Relaxed structures: R-3c LaCuO3(01-12) on P4/mmm CoPt(001)

1 cell of LaCuO3(01-12) on 4 of CoPt(001), with [2-1-10] along [100]; the film is strained by −1.1% and −2.3% in the plane and +1.8% along its normal. The learned potential PET-MAD placed the film on the substrate, for up to three pairs of terminations. DFT then relaxed up to 6 Å on each side of the interface, with the rest of the substrate held and the rest of the film rigid, and the same atoms of each slab alone.

The interface (16 Co, 6 Cu, 6 La, 18 O and 16 Pt atoms), relaxed in r2SCAN+rVV10:
62
Lattice="5.3438 0 0 0 5.3438 0 0 0 38.4" pbc="T T F"
Pt 1.336 1.336 6.776
Pt 4.008 1.336 6.776
Pt 1.336 4.008 6.776
Pt 4.008 4.008 6.776
Co 0 0 8.632
Co 2.672 0 8.632
Co 0 2.672 8.632
Co 2.672 2.672 8.632
Pt 1.336 1.336 10.488
Pt 4.008 1.336 10.488
Pt 1.336 4.008 10.488
Pt 4.008 4.008 10.488
Co 0 0 12.343
Co 2.672 0 12.343
Co 0 2.672 12.343
Co 2.672 2.672 12.343
Pt 1.336 1.336 14.199
Pt 4.008 1.336 14.199
Pt 1.336 4.008 14.199
Pt 4.008 4.008 14.199
Co 0.002 2.67 16.05
Co 2.674 2.656 16.063
Co 2.67 5.328 16.063
Co 5.341 5.341 16.051
Pt 1.349 1.312 17.931
Pt 4.033 1.324 17.907
Pt 1.312 3.996 17.907
Pt 3.996 3.984 17.932
Co 2.775 0.05 19.79
Co 0.057 2.58 19.793
Co 2.574 2.722 19.791
Co 5.29 5.25 19.794
O 3.046 1.473 21.121
O 2.299 4.146 21.115
Cu 1.33 0.933 21.591
O 0.192 2.565 21.642
Cu 4.019 3.605 21.586
O 5.157 5.238 21.641
O 1.607 0.962 23.518
O 3.732 3.632 23.509
La 4.022 0.954 23.645
La 1.326 3.625 23.645
O 5.139 2.142 25.386
O 0.208 4.812 25.386
Cu 1.345 1.015 25.559
Cu 4.005 3.687 25.56
O 2.455 2.572 25.703
O 2.896 5.242 25.702
La 4.003 1.071 27.504
La 1.341 3.743 27.504
O 1.157 1.055 27.568
O 4.194 3.726 27.567
O 2.836 2.257 29.448
O 2.516 4.929 29.451
Cu 1.324 1.089 29.56
Cu 4.024 3.761 29.559
O 0.172 2.593 29.723
O 5.178 5.264 29.725
La 3.93 1.185 31.314
La 1.418 3.854 31.314
O 1.562 1.019 31.752
O 3.783 3.683 31.755

The strained slab of R-3c LaCuO3(01-12) alone (6 Cu, 6 La and 18 O atoms), relaxed in r2SCAN+rVV10:
30
Lattice="5.3438 0 0 0 5.3438 0 0 0 24" pbc="T T F"
Cu 1.341 0.974 6.94
Cu 4.008 3.646 6.94
O 0.017 2.326 7.209
O 2.697 2.288 7.162
O 2.651 4.96 7.164
O 5.332 4.998 7.208
La 4.009 0.972 8.816
La 1.338 3.644 8.816
O 1.427 0.993 9.101
O 3.923 3.663 9.103
O 5.158 2.147 10.905
O 0.19 4.819 10.904
Cu 1.327 0.998 10.957
Cu 4.021 3.67 10.957
O 2.524 2.487 11.13
O 2.824 5.159 11.129
La 4.003 1.034 12.83
La 1.341 3.706 12.83
O 1.157 1.018 12.894
O 4.193 3.689 12.893
O 2.836 2.22 14.774
O 2.515 4.892 14.777
Cu 1.324 1.052 14.886
Cu 4.024 3.724 14.885
O 0.172 2.556 15.05
O 5.178 5.227 15.052
La 3.93 1.149 16.64
La 1.418 3.817 16.64
O 1.562 0.982 17.078
O 3.782 3.647 17.081
